Relaxed structures: P-3m1 Ta2C(0001) on Im-3m W(100)

6 cells of Ta2C(0001) on 5 of W(100), with [11-20] along [001]; the film is strained by +1.8% and −2.0% in the plane and +0.2% along its normal. The learned potential PET-MAD placed the film on the substrate, for up to three pairs of terminations. DFT then relaxed up to 6 Å on each side of the interface, with the rest of the substrate held and the rest of the film rigid, and the same atoms of each slab alone.

The interface (18 C, 36 Ta and 40 W atoms), relaxed in r2SCAN+rVV10:
94
Lattice="3.1589 0 0 0 15.7942 0 0 0 40.32" pbc="T T F"
W 1.586 1.579 7.387
W 1.586 4.738 7.387
W 1.586 7.897 7.387
W 1.586 11.056 7.387
W 1.586 14.214 7.387
W 0.002 0.001 8.781
W 0.002 3.159 8.781
W 0.002 6.318 8.781
W 0.002 9.477 8.781
W 0.002 12.636 8.781
W 1.58 1.579 10.432
W 1.58 4.738 10.432
W 1.58 7.897 10.432
W 1.58 11.056 10.432
W 1.58 14.215 10.432
W 0 0 11.976
W 0 3.159 11.976
W 0 6.318 11.976
W 0 9.477 11.976
W 0 12.635 11.976
W 1.577 1.576 13.549
W 1.586 4.746 13.55
W 1.585 7.916 13.579
W 1.578 11.056 13.599
W 1.573 14.198 13.574
W 0 0.007 15.1
W 0.004 3.161 15.091
W 0.009 6.317 15.105
W 0.015 9.489 15.178
W 3.137 12.625 15.18
W 1.567 1.603 16.68
W 1.612 4.716 16.681
W 1.592 7.847 16.735
W 1.558 14.268 16.72
W 1.579 11.062 16.835
W 0.063 0.167 18.238
W 3.152 3.172 18.224
W 0.01 6.171 18.239
W 0.159 9.258 18.304
W 2.938 12.88 18.325
Ta 0.875 1.843 20.436
Ta 2.321 4.587 20.437
Ta 0.877 7.292 20.507
Ta 2.349 14.956 20.52
Ta 2.358 9.871 20.665
Ta 0.856 12.377 20.651
C 0.781 3.671 21.725
C 2.425 1.007 21.75
C 2.422 6.337 21.779
C 0.793 14.176 21.831
C 0.797 8.965 21.903
C 2.417 11.581 21.939
Ta 0.82 0.181 23.02
Ta 2.392 2.809 22.974
Ta 0.814 5.441 22.99
Ta 2.394 8.061 23.075
Ta 0.826 10.705 23.136
Ta 2.392 13.353 23.095
Ta 0.816 1.967 25.491
Ta 2.396 4.599 25.491
Ta 0.816 7.231 25.491
Ta 2.396 9.864 25.491
Ta 0.816 12.496 25.491
Ta 2.396 15.129 25.491
C 2.395 1.091 26.747
C 0.815 3.723 26.747
C 2.395 6.355 26.747
C 0.815 8.988 26.747
C 2.395 11.62 26.747
C 0.815 14.252 26.747
Ta 0.817 0.214 28.003
Ta 2.396 2.846 28.003
Ta 0.817 5.478 28.003
Ta 2.396 8.111 28.003
Ta 0.817 10.743 28.003
Ta 2.396 13.376 28.003
Ta 0.815 2.003 30.418
Ta 2.394 4.636 30.418
Ta 0.815 7.268 30.418
Ta 2.394 9.9 30.418
Ta 0.815 12.533 30.418
Ta 2.394 15.165 30.418
C 2.396 1.131 31.669
C 0.816 3.764 31.669
C 2.396 6.396 31.669
C 0.816 9.028 31.669
C 2.396 11.661 31.669
C 0.816 14.293 31.669
Ta 0.817 0.252 32.938
Ta 2.396 2.884 32.938
Ta 0.817 5.516 32.938
Ta 2.396 8.149 32.938
Ta 0.817 10.781 32.938
Ta 2.396 13.414 32.938

The strained slab of P-3m1 Ta2C(0001) alone (18 C and 36 Ta atoms), relaxed in r2SCAN+rVV10:
54
Lattice="3.1589 0 0 0 15.7942 0 0 0 25.6" pbc="T T F"
Ta 0.82 1.917 6.621
Ta 2.4 4.549 6.621
Ta 0.82 7.182 6.621
Ta 2.4 9.814 6.621
Ta 0.82 12.446 6.621
Ta 2.4 15.079 6.621
C 2.4 1.049 7.845
C 0.82 3.682 7.845
C 2.4 6.314 7.845
C 0.82 8.946 7.845
C 2.4 11.579 7.845
C 0.82 14.211 7.845
Ta 0.82 0.184 9.088
Ta 2.4 2.817 9.088
Ta 0.82 5.449 9.088
Ta 2.4 8.082 9.088
Ta 0.82 10.714 9.088
Ta 2.4 13.346 9.088
Ta 0.82 1.97 11.544
Ta 2.4 4.602 11.544
Ta 0.82 7.235 11.544
Ta 2.4 9.867 11.544
Ta 0.82 12.499 11.544
Ta 2.4 15.132 11.544
C 2.399 1.094 12.8
C 0.82 3.726 12.8
C 2.399 6.359 12.8
C 0.82 8.991 12.8
C 2.399 11.623 12.8
C 0.82 14.256 12.8
Ta 0.821 0.217 14.055
Ta 2.401 2.849 14.055
Ta 0.821 5.482 14.055
Ta 2.401 8.114 14.055
Ta 0.821 10.746 14.055
Ta 2.401 13.379 14.055
Ta 0.819 2.006 16.47
Ta 2.398 4.639 16.47
Ta 0.819 7.271 16.47
Ta 2.398 9.904 16.47
Ta 0.819 12.536 16.47
Ta 2.398 15.168 16.47
C 2.4 1.135 17.721
C 0.82 3.767 17.721
C 2.4 6.399 17.721
C 0.82 9.032 17.721
C 2.4 11.664 17.721
C 0.82 14.296 17.721
Ta 0.821 0.255 18.99
Ta 2.4 2.887 18.99
Ta 0.821 5.52 18.99
Ta 2.4 8.152 18.99
Ta 0.821 10.785 18.99
Ta 2.4 13.417 18.99
